Relaxed surfaces of AcKSiO4 (Pnma)

Miller indices refer to the conventional cell with roughly a = 7.5 Å, b = 5.6 Å, c = 9.7 Å. A slab's termination, or an adsorbate's site, needn't be the most stable one. Unless it was free, the lattice is the bulk crystal's, which may come from another functional.

A (210) slab (16 Ac, 16 K, 64 O and 16 Si atoms), relaxed in r2SCAN with the first 48 atoms held:
112
Lattice="9.7661 0 0 0 13.4984 0 0 0 28.8193" pbc="T T F"
Ac 6.76 0.952 12.043
Ac 7.89 7.701 12.043
O 4.135 0.869 12.167
Si 5.706 4.242 12.169
O 0.748 7.618 12.167
Si 8.943 10.991 12.169
O 6.491 5.625 12.526
O 8.158 12.374 12.526
K 8.962 3.909 12.665
K 5.688 10.658 12.665
K 0.805 0.289 13.03
K 4.078 7.038 13.03
O 1.608 5.322 13.169
O 3.275 12.071 13.169
O 5.631 3.328 13.529
Si 0.823 6.705 13.526
O 9.018 10.078 13.529
Si 4.06 13.454 13.526
Ac 3.006 3.245 13.652
Ac 1.877 9.995 13.652
O 9.053 6.383 14.005
O 5.596 13.132 14.005
O 8.158 1.29 14.148
O 6.491 8.039 14.148
O 3.275 0.809 14.671
O 1.608 7.558 14.671
O 0.713 2.465 14.814
O 4.17 9.214 14.814
Ac 6.76 5.602 15.167
Ac 7.89 12.352 15.167
Si 8.943 2.143 15.293
O 4.135 5.519 15.291
Si 5.706 8.892 15.293
O 0.748 12.269 15.291
O 8.158 3.526 15.65
O 6.491 10.275 15.65
K 5.688 1.81 15.789
K 8.962 8.559 15.789
K 0.805 4.939 16.154
K 4.078 11.689 16.154
O 3.275 3.223 16.293
O 1.608 9.973 16.293
O 9.018 1.23 16.653
Si 4.06 4.606 16.65
O 5.631 7.979 16.653
Si 0.823 11.355 16.65
Ac 1.877 1.147 16.776
Ac 3.006 7.896 16.776
O 7.8 5.366 8.164
O 6.85 12.115 8.164
O 0.519 6.578 8.7
O 4.364 13.327 8.7
Ac 8.064 3.195 9.127
Si 8.734 6.343 9.072
Ac 6.585 9.945 9.127
Si 5.915 13.092 9.072
O 0.772 3.098 9.24
O 4.111 9.848 9.24
O 6.698 1.007 9.377
O 7.951 7.757 9.377
K 5.555 6.11 9.564
K 9.094 12.859 9.564
K 3.951 2.214 9.755
K 0.932 8.963 9.755
O 1.623 0.626 10.177
O 3.26 7.376 10.177
Si 0.892 2.038 10.489
Ac 1.696 5.456 10.544
O 8.854 5.509 10.538
Si 3.991 8.788 10.489
Ac 3.187 12.205 10.544
O 5.796 12.258 10.538
O 9.093 1.745 10.941
O 5.556 8.494 10.941
O 6.51 3.398 11.012
O 8.139 10.147 11.012
O 4.189 4.541 11.617
O 0.694 11.29 11.617
O 1.642 2.886 11.652
O 3.241 9.635 11.652
O 5.577 4.307 17.202
O 8.124 5.962 17.167
O 9.072 11.056 17.202
O 6.526 12.711 17.167
O 3.256 5.45 17.807
O 1.627 12.199 17.807
O 4.21 0.354 17.878
O 0.673 7.103 17.878
Si 5.775 0.06 18.33
O 0.913 3.339 18.281
Ac 8.07 3.392 18.275
Si 8.874 6.81 18.33
O 3.97 10.089 18.281
Ac 6.579 10.141 18.275
O 6.506 1.472 18.643
O 8.143 8.221 18.643
K 5.815 6.634 19.064
K 8.834 13.383 19.064
K 4.211 2.738 19.255
K 0.672 9.487 19.255
O 1.815 1.091 19.442
O 3.068 7.841 19.442
O 8.994 5.749 19.58
O 5.655 12.499 19.58
Si 1.032 2.505 19.747
Ac 1.702 5.652 19.693
Si 3.851 9.254 19.747
Ac 3.181 12.402 19.693
O 9.247 2.27 20.119
O 5.402 9.019 20.119
O 1.967 3.482 20.655
O 2.917 10.231 20.655

A (101) slab (8 Ac, 8 K, 32 O and 8 Si atoms), relaxed in r2SCAN with the first 24 atoms held:
56
Lattice="5.6024 0 0 0 12.3302 0 0 0 27.2616" pbc="T T F"
O 2.855 8.801 11.437
O 5.549 8.801 11.437
Si 4.202 7.89 11.54
Ac 4.202 4.661 11.773
Ac 1.401 10.861 11.818
O 4.202 1.991 12.064
K 1.401 2.226 12.22
Si 4.202 0.421 12.545
O 4.202 7.026 12.935
K 1.401 7.117 13.203
O 2.855 0.09 13.4
O 5.549 0.09 13.4
O 0.054 4.505 13.862
O 2.748 4.505 13.862
K 4.202 9.809 14.059
O 1.401 9.9 14.327
Si 1.401 4.174 14.717
K 4.202 2.369 15.041
O 1.401 2.604 15.198
Ac 4.202 6.064 15.444
Ac 1.401 12.264 15.489
Si 1.401 9.035 15.722
O 0.054 8.124 15.825
O 2.748 8.124 15.825
K 4.202 5.112 8.021
O 0.024 0.007 8.084
O 2.777 0.007 8.084
O 1.401 5.609 8.449
K 4.202 10.296 8.722
Si 1.401 11.948 8.805
O 1.401 10.292 9.2
Ac 4.202 1.38 9.47
Si 1.401 4.562 9.725
Ac 1.401 7.73 9.702
O 0.036 3.68 9.809
O 2.765 3.68 9.809
O 4.202 6.929 10.194
O 1.401 0.42 10.271
O 1.401 5.591 11.046
O 4.202 11.788 11.218
O 1.401 5.137 16.043
O 4.202 11.335 16.216
O 4.202 4.175 16.991
O 1.401 9.996 17.067
Si 4.202 0.033 17.537
O 2.837 0.915 17.453
O 5.566 0.915 17.453
Ac 4.202 9.195 17.56
Ac 1.401 3.215 17.792
O 4.202 6.633 18.061
Si 4.202 4.977 18.457
K 1.401 6.629 18.54
O 4.202 11.316 18.812
O 2.825 4.588 19.178
O 5.578 4.588 19.178
K 1.401 11.813 19.24

A (111) slab (12 Ac, 12 K, 48 O and 12 Si atoms), relaxed in r2SCAN with the first 34 atoms held:
84
Lattice="9.3832 0 0 3.3451 10.7506 0 0 0 28.1575" pbc="T T F"
O 5.168 2.8 11.84
Ac 2.532 3.107 11.817
K 8.132 1.85 11.983
K 4.597 0.028 12.092
O 10.905 9.829 12.235
Ac 4.159 9.523 12.258
O 9.796 4.279 12.615
O 7.297 5.135 12.811
K 10.961 6.866 12.765
O 0.933 1.119 13.436
O 3.655 4.84 13.535
O 4.541 7.375 13.579
Si 8.611 4.658 13.668
Ac 7.178 7.557 13.827
Si 10.482 9.972 13.802
O 3.432 1.825 13.96
O 6.055 9.989 14.026
O 6.674 0.761 14.131
O 9.297 8.926 14.198
Ac 5.551 3.194 14.33
Si 2.247 0.779 14.356
Si 4.117 6.092 14.49
O 8.187 3.376 14.579
O 9.074 5.91 14.623
O 11.795 9.631 14.721
O 5.431 5.615 15.347
K 1.767 3.885 15.393
O 2.933 6.472 15.542
O 1.823 0.921 15.923
Ac 8.57 1.228 15.899
K 8.132 10.722 16.065
K 4.597 8.9 16.175
Ac 10.197 7.644 16.341
O 7.56 7.951 16.317
K 2.384 3.953 7.964
O 1.59 0.991 8.092
O 3.477 6.202 8.409
K 5.036 8.085 8.471
Ac 3.89 0.645 8.594
O 10.329 6.969 9.055
O 4.284 2.862 9.392
O 7.845 9.252 9.435
Si 1 1.122 9.613
Si 2.442 6.524 9.573
O 7.071 6.689 9.615
Ac 10.447 9.34 9.933
O 9.257 0.029 10.026
O 5.958 0.999 9.979
O 10.038 2.667 10.007
O 6.922 3.548 9.987
Si 5.661 2.614 10.28
Ac 8.798 5.073 10.321
O 2.371 0.746 10.544
O 2.169 5.213 10.534
O 2.973 7.8 10.517
Si 7.453 8.005 10.451
K 5.092 5.668 11.074
O 8.748 7.722 11.416
O 6.232 8.453 11.43
O 6.497 2.298 16.727
O 3.981 3.029 16.742
K 7.637 5.082 17.084
O 9.755 2.951 17.641
O 10.56 5.538 17.623
O 10.358 10.005 17.613
Si 5.275 2.746 17.706
Ac 3.93 5.678 17.837
Si 7.067 8.137 17.878
O 3.471 10.722 18.131
Ac 2.281 1.411 18.224
O 5.806 7.202 18.171
O 2.69 8.084 18.15
O 6.77 9.752 18.179
O 5.657 4.061 18.543
Si 11.728 9.628 18.545
Si 10.286 4.227 18.584
O 4.883 1.499 18.722
O 8.445 7.888 18.766
O 2.4 3.782 19.103
Ac 8.838 10.106 19.564
K 7.693 2.666 19.687
O 9.251 4.549 19.749
O 11.138 9.76 20.065
K 10.344 6.797 20.193

A (001) slab (8 Ac, 8 K, 32 O and 8 Si atoms), relaxed in r2SCAN with the first 28 atoms held:
56
Lattice="5.6024 0 0 0 7.5271 0 0 0 34.2024" pbc="T T F"
Ac 1.401 3.792 12.783
O 2.855 5.996 13.052
O 5.549 5.996 13.052
Si 4.202 5.522 13.836
K 4.202 1.161 13.855
O 1.401 1.428 13.946
O 4.202 3.884 13.911
O 1.401 3.643 15.408
O 4.202 6.099 15.373
Si 1.401 2.005 15.483
K 1.401 6.366 15.464
O 0.054 1.531 16.267
O 2.748 1.531 16.267
Ac 4.202 3.735 16.536
Ac 4.202 7.499 17.666
O 0.054 5.294 17.935
O 2.748 5.294 17.935
K 1.401 2.603 18.738
Si 1.401 5.769 18.72
O 4.202 2.335 18.829
O 1.401 7.407 18.794
O 4.202 0.12 20.291
K 4.202 4.924 20.347
O 1.401 5.192 20.256
Si 4.202 1.758 20.366
O 2.855 2.233 21.15
O 5.549 2.233 21.15
Ac 1.401 0.028 21.419
Ac 4.202 7.338 8.121
O 0.044 5.47 8.185
O 2.758 5.47 8.185
K 1.401 2.826 8.883
Si 1.401 5.91 8.933
O 1.401 0.042 9.024
O 4.202 2.117 9.02
K 4.202 4.774 10.46
O 1.401 5.295 10.468
O 4.202 0.044 10.588
Si 4.202 1.703 10.592
O 2.865 2.225 11.365
O 5.539 2.225 11.365
Ac 1.401 0.036 11.675
Ac 1.401 3.8 22.527
O 2.865 5.989 22.837
O 5.539 5.989 22.837
O 4.202 3.807 23.614
Si 4.202 5.466 23.611
K 4.202 1.01 23.743
O 1.401 1.532 23.734
O 1.401 3.806 25.179
O 4.202 5.88 25.182
Si 1.401 2.147 25.27
K 1.401 6.589 25.32
O 0.044 1.706 26.017
O 2.758 1.706 26.017
Ac 4.202 3.575 26.081

A (210) slab (12 Ac, 12 K, 48 O and 12 Si atoms), relaxed in RPBE with the first 56 atoms held:
84
Lattice="9.9924 0 0 0 13.8033 0 0 0 25.74" pbc="T T F"
O 7.021 3.28 6.902
O 7.968 10.182 6.902
O 4.501 4.547 7.374
O 0.495 11.448 7.374
O 4.306 0.89 7.783
Si 6.068 4.297 7.794
O 0.69 7.792 7.783
Si 8.921 11.199 7.794
Ac 6.757 1.076 7.876
Ac 8.231 7.978 7.876
K 9.359 4.126 8.103
O 6.862 5.731 8.105
K 5.629 11.027 8.103
O 8.127 12.633 8.105
K 0.954 0.112 8.353
K 4.042 7.014 8.353
O 1.684 5.386 8.862
O 3.312 12.288 8.862
Si 0.903 6.818 9.116
Si 4.094 13.72 9.116
Ac 3.303 3.488 9.249
Ac 1.693 10.389 9.249
O 5.885 3.466 9.281
O 9.103 10.367 9.281
O 9.318 6.508 9.622
O 5.671 13.41 9.622
O 8.301 1.268 9.836
O 6.687 8.17 9.836
O 3.305 0.856 10.218
O 1.691 7.758 10.218
O 0.675 2.518 10.432
O 4.321 9.42 10.432
O 4.297 5.654 10.903
Ac 6.902 5.683 10.86
O 0.699 12.556 10.903
Ac 8.086 12.585 10.86
Si 9.127 2.164 10.963
Si 5.862 9.065 10.963
K 5.779 1.85 11.434
O 8.301 3.548 11.356
K 9.21 8.751 11.434
O 6.687 10.45 11.356
K 0.782 5.052 11.806
K 4.214 11.954 11.806
O 3.305 3.353 11.884
O 1.691 10.255 11.884
O 9.293 1.247 12.337
Si 4.131 4.738 12.277
O 5.695 8.149 12.337
Si 0.866 11.64 12.277
Ac 1.906 1.218 12.38
Ac 3.09 8.12 12.38
O 5.671 4.384 12.808
O 9.318 11.285 12.808
O 8.301 6.045 13.022
O 6.687 12.947 13.022
O 3.314 5.631 13.415
O 1.682 12.533 13.415
O 4.327 0.397 13.552
O 0.669 7.299 13.552
O 0.887 3.437 13.951
Ac 8.296 3.409 13.977
O 4.109 10.338 13.951
Ac 6.692 10.311 13.977
Si 5.89 0.099 14.102
Si 9.099 7 14.102
O 6.674 1.53 14.353
O 8.314 8.432 14.353
K 5.961 6.792 14.887
K 9.027 13.694 14.887
O 1.877 1.181 15.134
K 4.36 2.783 15.128
O 3.119 8.083 15.134
K 0.636 9.685 15.128
Si 1.072 2.613 15.44
Ac 1.763 5.838 15.354
Si 3.924 9.515 15.44
Ac 3.233 12.74 15.354
O 9.326 6.059 15.453
O 5.663 12.961 15.453
O 9.499 2.357 15.86
O 5.489 9.258 15.86
O 2.022 3.635 16.331
O 2.974 10.537 16.331

A (210) slab with H added as an adsorbate (12 Ac, 1 H, 12 K, 48 O and 12 Si atoms), relaxed in RPBE with the first 56 atoms held:
85
Lattice="9.9924 0 0 0 13.8033 0 0 0 25.74" pbc="T T F"
O 7.021 3.28 6.902
O 7.968 10.182 6.902
O 4.501 4.547 7.374
O 0.495 11.448 7.374
O 4.306 0.89 7.783
Si 6.068 4.297 7.794
O 0.69 7.792 7.783
Si 8.921 11.199 7.794
Ac 6.757 1.076 7.876
Ac 8.231 7.978 7.876
K 9.359 4.126 8.103
O 6.862 5.731 8.105
K 5.629 11.027 8.103
O 8.127 12.633 8.105
K 0.954 0.112 8.353
K 4.042 7.014 8.353
O 1.684 5.386 8.862
O 3.312 12.288 8.862
Si 0.903 6.818 9.116
Si 4.094 13.72 9.116
Ac 3.303 3.488 9.249
Ac 1.693 10.389 9.249
O 5.885 3.466 9.281
O 9.103 10.367 9.281
O 9.318 6.508 9.622
O 5.671 13.41 9.622
O 8.301 1.268 9.836
O 6.687 8.17 9.836
O 3.305 0.856 10.218
O 1.691 7.758 10.218
O 0.675 2.518 10.432
O 4.321 9.42 10.432
O 4.297 5.654 10.903
Ac 6.902 5.683 10.86
O 0.699 12.556 10.903
Ac 8.086 12.585 10.86
Si 9.127 2.164 10.963
Si 5.862 9.065 10.963
K 5.779 1.85 11.434
O 8.301 3.548 11.356
K 9.21 8.751 11.434
O 6.687 10.45 11.356
K 0.782 5.052 11.806
K 4.214 11.954 11.806
O 3.305 3.353 11.884
O 1.691 10.255 11.884
O 9.293 1.247 12.337
Si 4.131 4.738 12.277
O 5.695 8.149 12.337
Si 0.866 11.64 12.277
Ac 1.906 1.218 12.38
Ac 3.09 8.12 12.38
O 5.671 4.384 12.808
O 9.318 11.285 12.808
O 8.301 6.045 13.022
O 6.687 12.947 13.022
O 1.77 12.537 13.347
O 3.321 5.634 13.416
O 0.695 7.282 13.509
O 4.35 0.392 13.582
Ac 6.936 10.487 13.911
Ac 8.342 3.221 13.954
O 0.877 3.408 14.002
Si 5.896 0.062 14.146
Si 9.122 7.03 14.072
O 4.321 10.237 14.063
O 8.325 8.472 14.293
O 6.671 1.482 14.492
K 5.993 6.746 14.677
K 4.35 2.82 15.095
O 1.974 1.228 15.185
O 3.192 8.05 15.213
Ac 1.758 5.833 15.349
Ac 3.124 12.801 15.355
Si 1.094 2.604 15.502
O 9.362 6.2 15.492
Si 3.869 9.521 15.491
O 5.658 12.912 15.49
K 0.407 9.556 15.937
O 9.531 2.328 15.957
O 5.433 9.24 16.202
O 2.014 3.663 16.379
O 2.949 10.539 16.369
K 8.097 0.25 16.718
H 5.528 9.543 17.118

A (210) slab with H added as an adsorbate (12 Ac, 1 H, 12 K, 48 O and 12 Si atoms, net moment 1 μB), relaxed in RPBE with the first 56 atoms held:
85
Lattice="9.9924 0 0 0 13.8033 0 0 0 25.74" pbc="T T F"
O 7.021 3.28 6.902
O 7.968 10.182 6.902
O 4.501 4.547 7.374
O 0.495 11.448 7.374
O 4.306 0.89 7.783
Si 6.068 4.297 7.794
O 0.69 7.792 7.783
Si 8.921 11.199 7.794
Ac 6.757 1.076 7.876
Ac 8.231 7.978 7.876
K 9.359 4.126 8.103
O 6.862 5.731 8.105
K 5.629 11.027 8.103
O 8.127 12.633 8.105
K 0.954 0.112 8.353
K 4.042 7.014 8.353
O 1.684 5.386 8.862
O 3.312 12.288 8.862
Si 0.903 6.818 9.116
Si 4.094 13.72 9.116
Ac 3.303 3.488 9.249
Ac 1.693 10.389 9.249
O 5.885 3.466 9.281
O 9.103 10.367 9.281
O 9.318 6.508 9.622
O 5.671 13.41 9.622
O 8.301 1.268 9.836
O 6.687 8.17 9.836
O 3.305 0.856 10.218
O 1.691 7.758 10.218
O 0.675 2.518 10.432
O 4.321 9.42 10.432
O 4.297 5.654 10.903
Ac 6.902 5.683 10.86
O 0.699 12.556 10.903
Ac 8.086 12.585 10.86
Si 9.127 2.164 10.963
Si 5.862 9.065 10.963
K 5.779 1.85 11.434
O 8.301 3.548 11.356
K 9.21 8.751 11.434
O 6.687 10.45 11.356
K 0.782 5.052 11.806
K 4.214 11.954 11.806
O 3.305 3.353 11.884
O 1.691 10.255 11.884
O 9.293 1.247 12.337
Si 4.131 4.738 12.277
O 5.695 8.149 12.337
Si 0.866 11.64 12.277
Ac 1.906 1.218 12.38
Ac 3.09 8.12 12.38
O 5.671 4.384 12.808
O 9.318 11.285 12.808
O 8.301 6.045 13.022
O 6.687 12.947 13.022
O 3.294 5.634 13.4
O 1.68 12.534 13.417
O 4.308 0.383 13.538
O 0.672 7.315 13.532
O 4.1 10.322 13.949
O 0.88 3.443 13.976
Ac 8.19 3.492 14.028
Ac 6.682 10.293 13.966
Si 5.872 0.098 14.088
Si 9.107 7.013 14.088
O 6.663 1.525 14.323
O 8.316 8.437 14.348
K 9.012 13.72 14.822
K 6 6.776 15.085
K 0.624 9.696 15.137
O 1.863 1.183 15.161
O 3.115 8.082 15.158
K 4.449 2.765 15.362
Ac 1.784 5.856 15.35
O 9.36 6.091 15.448
Si 3.915 9.519 15.447
Ac 3.221 12.747 15.357
Si 1.082 2.622 15.454
O 5.644 12.983 15.454
O 9.497 2.392 15.864
H 6.609 4.26 15.922
O 5.48 9.282 15.882
O 2.023 3.64 16.349
O 2.962 10.544 16.329

A (210) slab with H added as an adsorbate (12 Ac, 1 H, 12 K, 48 O and 12 Si atoms, net moment 1 μB), relaxed in RPBE with the first 56 atoms held:
85
Lattice="9.9924 0 0 0 13.8033 0 0 0 25.74" pbc="T T F"
O 7.021 3.28 6.902
O 7.968 10.182 6.902
O 4.501 4.547 7.374
O 0.495 11.448 7.374
O 4.306 0.89 7.783
Si 6.068 4.297 7.794
O 0.69 7.792 7.783
Si 8.921 11.199 7.794
Ac 6.757 1.076 7.876
Ac 8.231 7.978 7.876
K 9.359 4.126 8.103
O 6.862 5.731 8.105
K 5.629 11.027 8.103
O 8.127 12.633 8.105
K 0.954 0.112 8.353
K 4.042 7.014 8.353
O 1.684 5.386 8.862
O 3.312 12.288 8.862
Si 0.903 6.818 9.116
Si 4.094 13.72 9.116
Ac 3.303 3.488 9.249
Ac 1.693 10.389 9.249
O 5.885 3.466 9.281
O 9.103 10.367 9.281
O 9.318 6.508 9.622
O 5.671 13.41 9.622
O 8.301 1.268 9.836
O 6.687 8.17 9.836
O 3.305 0.856 10.218
O 1.691 7.758 10.218
O 0.675 2.518 10.432
O 4.321 9.42 10.432
O 4.297 5.654 10.903
Ac 6.902 5.683 10.86
O 0.699 12.556 10.903
Ac 8.086 12.585 10.86
Si 9.127 2.164 10.963
Si 5.862 9.065 10.963
K 5.779 1.85 11.434
O 8.301 3.548 11.356
K 9.21 8.751 11.434
O 6.687 10.45 11.356
K 0.782 5.052 11.806
K 4.214 11.954 11.806
O 3.305 3.353 11.884
O 1.691 10.255 11.884
O 9.293 1.247 12.337
Si 4.131 4.738 12.277
O 5.695 8.149 12.337
Si 0.866 11.64 12.277
Ac 1.906 1.218 12.38
Ac 3.09 8.12 12.38
O 5.671 4.384 12.808
O 9.318 11.285 12.808
O 8.301 6.045 13.022
O 6.687 12.947 13.022
O 3.241 5.638 13.354
O 1.677 12.54 13.413
O 4.259 0.366 13.501
O 0.639 7.294 13.596
Ac 8.046 3.526 13.983
Ac 6.62 10.13 13.959
O 4.085 10.288 13.98
Si 5.832 0.108 14.057
Si 9.07 6.97 14.147
O 6.573 1.572 14.246
O 1.045 3.537 14.184
O 8.296 8.395 14.474
K 8.912 13.629 14.747
K 0.611 9.723 15.089
O 2.979 8.118 15.165
O 1.781 1.149 15.259
K 4.391 2.825 15.295
Ac 1.828 5.888 15.311
Ac 3.209 12.736 15.368
Si 0.882 2.512 15.475
O 9.319 6.042 15.504
Si 3.859 9.495 15.482
O 5.603 13.053 15.459
O 9.303 2.28 15.768
O 5.412 9.228 15.948
O 2.938 10.556 16.357
K 6.658 7.021 16.603
O 1.673 3.468 16.707
H 1.451 3.252 17.625

A (210) slab with H added as an adsorbate (12 Ac, 1 H, 12 K, 48 O and 12 Si atoms, net moment 1 μB), relaxed in RPBE with the first 56 atoms held:
85
Lattice="9.9924 0 0 0 13.8033 0 0 0 25.74" pbc="T T F"
O 7.021 3.28 6.902
O 7.968 10.182 6.902
O 4.501 4.547 7.374
O 0.495 11.448 7.374
O 4.306 0.89 7.783
Si 6.068 4.297 7.794
O 0.69 7.792 7.783
Si 8.921 11.199 7.794
Ac 6.757 1.076 7.876
Ac 8.231 7.978 7.876
K 9.359 4.126 8.103
O 6.862 5.731 8.105
K 5.629 11.027 8.103
O 8.127 12.633 8.105
K 0.954 0.112 8.353
K 4.042 7.014 8.353
O 1.684 5.386 8.862
O 3.312 12.288 8.862
Si 0.903 6.818 9.116
Si 4.094 13.72 9.116
Ac 3.303 3.488 9.249
Ac 1.693 10.389 9.249
O 5.885 3.466 9.281
O 9.103 10.367 9.281
O 9.318 6.508 9.622
O 5.671 13.41 9.622
O 8.301 1.268 9.836
O 6.687 8.17 9.836
O 3.305 0.856 10.218
O 1.691 7.758 10.218
O 0.675 2.518 10.432
O 4.321 9.42 10.432
O 4.297 5.654 10.903
Ac 6.902 5.683 10.86
O 0.699 12.556 10.903
Ac 8.086 12.585 10.86
Si 9.127 2.164 10.963
Si 5.862 9.065 10.963
K 5.779 1.85 11.434
O 8.301 3.548 11.356
K 9.21 8.751 11.434
O 6.687 10.45 11.356
K 0.782 5.052 11.806
K 4.214 11.954 11.806
O 3.305 3.353 11.884
O 1.691 10.255 11.884
O 9.293 1.247 12.337
Si 4.131 4.738 12.277
O 5.695 8.149 12.337
Si 0.866 11.64 12.277
Ac 1.906 1.218 12.38
Ac 3.09 8.12 12.38
O 5.671 4.384 12.808
O 9.318 11.285 12.808
O 8.301 6.045 13.022
O 6.687 12.947 13.022
O 3.313 5.631 13.416
O 1.683 12.532 13.416
O 4.329 0.397 13.553
O 0.67 7.3 13.555
O 0.889 3.431 13.949
Ac 8.3 3.414 13.98
O 4.113 10.348 13.954
Ac 6.694 10.316 13.978
Si 5.892 0.1 14.103
Si 9.099 6.998 14.103
O 6.675 1.531 14.354
O 8.317 8.43 14.357
K 5.957 6.792 14.882
K 9.031 13.697 14.887
O 1.879 1.18 15.138
K 4.362 2.786 15.125
O 3.124 8.087 15.127
K 0.638 9.688 15.123
Si 1.074 2.613 15.441
Ac 1.765 5.841 15.358
O 9.325 6.049 15.449
Si 3.927 9.518 15.44
Ac 3.236 12.741 15.354
O 5.667 12.961 15.454
O 9.501 2.359 15.863
O 5.492 9.258 15.86
O 2.024 3.637 16.328
O 2.977 10.536 16.334
H 1.748 7.914 18.605

A (210) slab with H added as an adsorbate (12 Ac, 1 H, 12 K, 48 O and 12 Si atoms, net moment 1 μB), relaxed in RPBE with the first 56 atoms held:
85
Lattice="9.9924 0 0 0 13.8033 0 0 0 25.74" pbc="T T F"
O 7.021 3.28 6.902
O 7.968 10.182 6.902
O 4.501 4.547 7.374
O 0.495 11.448 7.374
O 4.306 0.89 7.783
Si 6.068 4.297 7.794
O 0.69 7.792 7.783
Si 8.921 11.199 7.794
Ac 6.757 1.076 7.876
Ac 8.231 7.978 7.876
K 9.359 4.126 8.103
O 6.862 5.731 8.105
K 5.629 11.027 8.103
O 8.127 12.633 8.105
K 0.954 0.112 8.353
K 4.042 7.014 8.353
O 1.684 5.386 8.862
O 3.312 12.288 8.862
Si 0.903 6.818 9.116
Si 4.094 13.72 9.116
Ac 3.303 3.488 9.249
Ac 1.693 10.389 9.249
O 5.885 3.466 9.281
O 9.103 10.367 9.281
O 9.318 6.508 9.622
O 5.671 13.41 9.622
O 8.301 1.268 9.836
O 6.687 8.17 9.836
O 3.305 0.856 10.218
O 1.691 7.758 10.218
O 0.675 2.518 10.432
O 4.321 9.42 10.432
O 4.297 5.654 10.903
Ac 6.902 5.683 10.86
O 0.699 12.556 10.903
Ac 8.086 12.585 10.86
Si 9.127 2.164 10.963
Si 5.862 9.065 10.963
K 5.779 1.85 11.434
O 8.301 3.548 11.356
K 9.21 8.751 11.434
O 6.687 10.45 11.356
K 0.782 5.052 11.806
K 4.214 11.954 11.806
O 3.305 3.353 11.884
O 1.691 10.255 11.884
O 9.293 1.247 12.337
Si 4.131 4.738 12.277
O 5.695 8.149 12.337
Si 0.866 11.64 12.277
Ac 1.906 1.218 12.38
Ac 3.09 8.12 12.38
O 5.671 4.384 12.808
O 9.318 11.285 12.808
O 8.301 6.045 13.022
O 6.687 12.947 13.022
O 3.295 5.608 13.405
O 1.678 12.578 13.396
O 4.343 0.423 13.6
O 0.664 7.261 13.58
O 0.812 3.552 13.856
Ac 8.306 3.466 13.95
O 4.103 10.3 13.973
Ac 6.699 10.29 13.992
Si 5.913 0.091 14.126
Si 9.095 6.984 14.118
O 6.729 1.507 14.401
O 8.317 8.414 14.384
K 9.091 13.677 14.786
K 5.929 6.751 14.914
O 3.146 8 15.111
K 4.404 2.712 15.206
Ac 1.704 5.608 15.307
Si 3.933 9.426 15.447
K 0.65 9.503 15.367
Ac 3.284 12.618 15.386
O 9.278 6.004 15.455
O 5.714 12.909 15.452
O 2.015 0.95 15.672
O 9.775 2.508 15.715
O 5.509 9.203 15.853
Si 1.269 2.217 16.433
O 2.989 10.422 16.374
O 2.221 3.558 16.514
H 0.902 1.776 17.835

A (210) slab (12 Ac, 12 K, 48 O and 12 Si atoms), relaxed in RPBE with the first 56 atoms held:
84
Lattice="9.9924 0 0 0 13.8033 0 0 0 25.74" pbc="T T F"
O 7.021 3.28 6.902
O 7.968 10.182 6.902
O 4.501 4.547 7.374
O 0.495 11.448 7.374
O 4.306 0.89 7.783
Si 6.068 4.297 7.794
O 0.69 7.792 7.783
Si 8.921 11.199 7.794
Ac 6.757 1.076 7.876
Ac 8.231 7.978 7.876
K 9.359 4.126 8.103
O 6.862 5.731 8.105
K 5.629 11.027 8.103
O 8.127 12.633 8.105
K 0.954 0.112 8.353
K 4.042 7.014 8.353
O 1.684 5.386 8.862
O 3.312 12.288 8.862
Si 0.903 6.818 9.116
Si 4.094 13.72 9.116
Ac 3.303 3.488 9.249
Ac 1.693 10.389 9.249
O 5.885 3.466 9.281
O 9.103 10.367 9.281
O 9.318 6.508 9.622
O 5.671 13.41 9.622
O 8.301 1.268 9.836
O 6.687 8.17 9.836
O 3.305 0.856 10.218
O 1.691 7.758 10.218
O 0.675 2.518 10.432
O 4.321 9.42 10.432
O 4.297 5.654 10.903
Ac 6.902 5.683 10.86
O 0.699 12.556 10.903
Ac 8.086 12.585 10.86
Si 9.127 2.164 10.963
Si 5.862 9.065 10.963
K 5.779 1.85 11.434
O 8.301 3.548 11.356
K 9.21 8.751 11.434
O 6.687 10.45 11.356
K 0.782 5.052 11.806
K 4.214 11.954 11.806
O 3.305 3.353 11.884
O 1.691 10.255 11.884
O 9.293 1.247 12.337
Si 4.131 4.738 12.277
O 5.695 8.149 12.337
Si 0.866 11.64 12.277
Ac 1.906 1.218 12.38
Ac 3.09 8.12 12.38
O 5.671 4.384 12.808
O 9.318 11.285 12.808
O 8.301 6.045 13.022
O 6.687 12.947 13.022
O 3.253 5.628 13.374
O 1.689 12.525 13.419
O 4.307 0.388 13.535
O 0.614 7.315 13.595
Ac 6.613 10.19 13.947
O 0.847 3.49 13.972
Ac 8.235 3.452 13.968
O 4.092 10.242 13.98
Si 5.873 0.097 14.093
Si 9.049 6.99 14.135
O 6.645 1.537 14.338
O 8.275 8.419 14.478
K 8.999 13.704 14.827
K 4.338 2.849 15.045
K 0.657 9.73 15.019
O 1.844 1.214 15.119
O 3.021 8.092 15.25
Ac 1.768 5.841 15.325
Si 1.029 2.641 15.443
Ac 3.21 12.783 15.37
O 9.25 6.081 15.522
Si 3.876 9.493 15.507
O 5.626 12.986 15.46
O 9.457 2.377 15.863
O 5.436 9.26 15.988
O 2.951 10.584 16.35
O 1.984 3.647 16.352
K 6.961 7.301 16.635
